ZnSnSeO6 (P312)

This crystal was modelled from CdTiTeO6 (P312; itself a constructed crystal) by replacing Te by Se, then replacing Ti by Sn, then replacing Cd by Zn.

How was it computed?
Our DFT code relaxed the cell in r2SCAN, with our DFT code's soft PAW datasets, plane waves to 500 eV, Gaussian smearing of 0.02 eV. That geometry also served for the hybrid HSE06 (our DFT code). A copy was also relaxed with PBEsol (VASP).

Computing times, on virtual CPUs of a shared AMD EPYC server
Method | k-points | One run
r2SCAN (our DFT code) | 6×6×5 | 35 s on 1 CPU
PBEsol (VASP) | 6×6×5 | not given
r2SCAN (our DFT code, second run) | 6×6×5 | 22 s on 1 CPU
v2-sregTM (VASP) | 6×6×5 | not given
DD-RSH-CAM (VASP) | 3×3×3 | not given
HSE06 (our DFT code) | 3×3×3 | 36 s on 1 CPU
RPA@r2SCAN (VASP) | n/a | not given
One run is the wall time to compute the 9-atom cell from scratch, at fixed geometry with those k-points, plus any analysis of its bands, orbitals and charges, which differs between methods. One run of DD-RSH-CAM (VASP) leaves out the run for its permittivity. The RPA's time for a cell covers about twenty starts of its program, on the primitive cell and several k-meshes, which count as one run.

What does the calculation predict?
Property | r2SCAN | HSE06 | PBEsol
Band gap (eV) | 1.61 | 2.87 | 0.78
Formation energy (eV/atom) | −1.132 | n/a | −1.113
Volume per atom (Å³) | 10.97 | n/a | 11.04
Mean static permittivity | 15.8 | n/a | n/a
Bulk modulus (GPa) | n/a | n/a | 137
Harmonic-mean electron mass (m_e) | 0.258 | n/a | 0.208

In r2SCAN the gap is indirect; the valence edge is mainly O p; the conduction edge is mainly Zn s, O p and O s. In our DFT code, PBEsol gives a band gap of 0.87 eV (while in VASP it gives 0.78 eV). The hybrid DD-RSH-CAM in the program VASP disagrees on the band gap, giving 4.40 eV.

What is known of its stability?
At 0 K, r2SCAN finds no imaginary vibration at the zone centre. The RPA's numerical error is about 5 meV per atom in a crystal with a clear gap and 15 in one without, or at times three times that, so it doesn't resolve smaller differences. In RPA@r2SCAN (VASP), at the r2SCAN geometry, this crystal's formation energy from the elements is −1.215 eV/atom.

Where are the atoms?
data_ZnSnSeO6
_symmetry_space_group_name_H-M 'P312'
_symmetry_Int_Tables_number 149
_cell_length_a 5.042
_cell_length_b 5.042
_cell_length_c 4.484
_cell_angle_alpha 90
_cell_angle_beta 90
_cell_angle_gamma 120
loop_
_atom_site_label
_atom_site_fract_x
_atom_site_fract_y
_atom_site_fract_z
O1 0.3729 0.0345 0.2698
Sn1 0.3333 0.6667 0.5
Zn1 0 0 0
Se1 0.6667 0.3333 0.5

Zn has 6 O at 2.17 Å; Sn has 6 O at 2.04 Å; Se has 6 O at 1.82 Å.